Crystal record: V4NiGa (Cmmm)

The starting structure is a guess, made by putting other elements into another crystal's structure, and relaxing or resizing it with learned potentials.

How was it computed?
The geometry is from r2SCAN (our DFT code, 500 eV cutoff) under symmetry constraints. Single-point runs followed with the hybrid HSE06 (our DFT code). Values from PBEsol (our DFT code) follow a separate relaxation.

Computing times, on virtual CPUs of a shared AMD EPYC server
Method | k-points | One run
r2SCAN (our DFT code) | 11×11×13 | 88 s on 1 CPU
r2SCAN (VASP) | 11×11×13 | not given
PBEsol (our DFT code) | 11×11×13 | 69 s on 1 CPU
r2SCAN (our DFT code, second run) | 11×11×13 | 59 s on 1 CPU
OFR2 (VASP) | 11×11×13 | not given
HSE06 (our DFT code) | 10×10×12 | 70 s on 12 CPUs
HSE12 (our DFT code) | 10×10×12 | 54 s on 12 CPUs
PBEsol+DMFT (w2dynamics) | 12×10×10 | not given
One run is the wall time to compute the 6-atom cell from scratch, at fixed geometry with those k-points, plus any analysis of its bands, orbitals and charges, which differs between methods. DMFT's k-points and times are for primitive cells, which can have fewer atoms, and one run covers its bands and all the iterations of its loop.

The properties listed below are for a state with no moment on Ni. HSE06 tends to make a metal's bands too wide and its moments too large, so a GGA is often nearer to measurement. The density of states is a broadened average over interpolated bands, and can be 20% or more from the value at the Fermi level itself.

Where are the atoms?
data_V4NiGa
_symmetry_space_group_name_H-M 'Cmmm'
_symmetry_Int_Tables_number 65
_cell_length_a 3.919
_cell_length_b 12.484
_cell_length_c 3.137
_cell_angle_alpha 90
_cell_angle_beta 90
_cell_angle_gamma 90
loop_
_atom_site_label
_atom_site_fract_x
_atom_site_fract_y
_atom_site_fract_z
V1 0 0.3293 0
V2 0 0.1636 0.5
Ni1 0 0 0
Ga1 0 0.5 0.5

What does the calculation predict?
Property | Method and value
Formation energy (eV/atom) | r2SCAN gives −0.245, PBEsol gives −0.240
Volume per atom (Å³) | r2SCAN gives 12.79, PBEsol gives 12.56
Bulk modulus (GPa) | PBEsol gives 195
Density of states at E_F (states/eV per atom) | r2SCAN gives 0.67, HSE06 gives 0.51, PBEsol gives 0.72
Shear modulus (GPa) | PBEsol gives 78
Debye temperature from elasticity (K) | PBEsol gives 467

It has no band gap in r2SCAN, and the states at the Fermi level are mainly V d. It has none in HSE06 or HSE12 either. The machine-learned potential SevenNet-0 disagrees on the shear modulus, giving 38 GPa. Dynamical mean-field theory (PBEsol+DMFT in w2dynamics; U = 8.5 eV and J = 0.93 eV on Ni d; U = 4.9 eV and J = 0.64 eV on V d) describes the paramagnet at 600 K. Such results depend on U and J. The paramagnet is a Fermi liquid. It has a mass enhancement of 1.3 and no large unscreened d moment.

What is known of its stability?
At 0 K, PBEsol finds no imaginary vibration at the zone centre.